Relaxed surfaces of TiSn2O6 (P-421m)

Miller indices refer to the conventional cell with roughly a = 4.7 Å, c = 9.4 Å. A slab's termination, or an adsorbate's site, needn't be the most stable one. Unless it was free, the lattice is the bulk crystal's, which may come from another functional.

A (110) slab (48 O, 16 Sn and 8 Ti atoms), relaxed in r2SCAN:
72
Lattice="6.6492 0 0 0 9.3902 0 0 0 27.32" pbc="T T F"
O 1.662 3.915 7.235
O 1.662 0.681 7.293
O 1.662 7.149 7.256
Ti 1.662 8.592 8.282
Sn 1.662 2.334 8.422
Sn 1.662 5.492 8.431
O 3.765 2.263 8.514
O 6.209 2.263 8.514
O 3.75 5.494 8.482
O 6.224 5.494 8.482
O 3.731 8.683 8.514
O 6.243 8.683 8.514
Sn 4.987 3.877 8.765
Sn 4.987 7.101 8.828
Ti 4.987 0.735 8.892
O 1.662 7.064 9.813
O 1.662 0.792 9.919
O 1.662 3.899 9.87
O 4.987 0.734 10.672
O 4.987 3.898 10.757
O 4.987 7.099 10.801
Ti 1.662 0.741 11.712
Sn 1.662 7.105 11.82
Sn 1.662 3.876 11.89
O 0.327 8.696 11.933
O 2.997 8.696 11.933
O 0.38 2.251 11.979
O 2.945 2.251 11.979
O 0.366 5.497 11.997
O 2.959 5.497 11.997
Sn 4.987 2.298 12.097
Sn 4.987 5.506 12.099
Ti 4.987 8.628 12.205
O 4.987 0.675 13.321
O 4.987 3.896 13.362
O 4.987 7.151 13.37
O 1.662 7.151 13.95
O 1.662 0.675 13.999
O 1.662 3.896 13.958
Ti 1.662 8.628 15.115
Sn 1.662 2.298 15.223
Sn 1.662 5.506 15.221
O 3.704 2.251 15.341
O 6.269 2.251 15.341
O 3.691 5.497 15.323
O 6.283 5.497 15.323
Sn 4.987 3.876 15.43
O 3.652 8.696 15.387
O 6.322 8.696 15.387
Sn 4.987 7.105 15.5
Ti 4.987 0.741 15.608
O 1.662 7.099 16.519
O 1.662 0.734 16.648
O 1.662 3.898 16.563
O 4.987 0.792 17.401
O 4.987 3.899 17.45
O 4.987 7.064 17.507
Ti 1.662 0.735 18.428
Sn 1.662 7.101 18.492
Sn 1.662 3.877 18.555
O 0.441 2.263 18.806
O 2.884 2.263 18.806
O 0.425 5.494 18.838
O 2.899 5.494 18.838
O 0.406 8.683 18.806
O 2.918 8.683 18.806
Sn 4.987 2.334 18.898
Sn 4.987 5.492 18.889
Ti 4.987 8.592 19.038
O 4.987 0.681 20.027
O 4.987 3.915 20.085
O 4.987 7.149 20.064

A (100) slab (36 O, 12 Sn and 6 Ti atoms), relaxed in r2SCAN:
54
Lattice="4.7017 0 0 0 9.3902 0 0 0 28.3254" pbc="T T F"
O 3.021 5.475 7.208
O 3.089 2.239 7.309
O 2.974 8.7 7.269
Ti 2.593 0.782 8.254
Sn 2.416 3.889 8.26
Sn 2.434 7.061 8.286
O 1.331 2.308 9.039
O 1.316 5.488 9.102
O 1.306 8.612 9.133
O 3.776 0.703 9.678
O 3.745 3.898 9.768
O 3.774 7.118 9.779
Sn 0.05 2.294 10.609
Sn 0.008 5.505 10.645
Ti 0.159 8.629 10.595
O 0.989 0.689 11.501
O 0.96 3.898 11.525
O 0.951 7.131 11.524
O 3.303 2.247 12.081
O 3.305 5.493 12.106
O 3.319 8.7 12.065
Ti 2.473 0.719 12.974
Sn 2.372 3.872 12.992
Sn 2.399 7.108 13.006
O 1.473 2.244 13.856
O 1.454 5.501 13.89
O 1.434 8.698 13.914
O 3.785 0.692 14.412
O 3.805 3.889 14.436
O 3.823 7.146 14.469
Sn 0.048 2.283 15.319
Sn 0.021 5.519 15.333
Ti 0.122 8.671 15.352
O 0.954 3.898 16.219
O 0.952 7.143 16.244
O 0.968 0.69 16.261
O 3.302 2.259 16.801
O 3.311 5.492 16.801
O 3.34 8.701 16.824
Ti 2.51 0.761 17.73
Sn 2.359 3.885 17.681
Sn 2.401 7.096 17.716
O 1.423 2.272 18.546
O 1.394 5.492 18.558
O 1.425 8.687 18.647
O 3.657 0.778 19.192
O 3.667 3.902 19.224
O 3.682 7.082 19.286
Sn 0.083 2.33 20.039
Sn 0.065 5.501 20.066
Ti 0.242 8.608 20.071
O 0.738 7.151 21.016
O 0.623 0.69 21.057
O 0.671 3.916 21.117
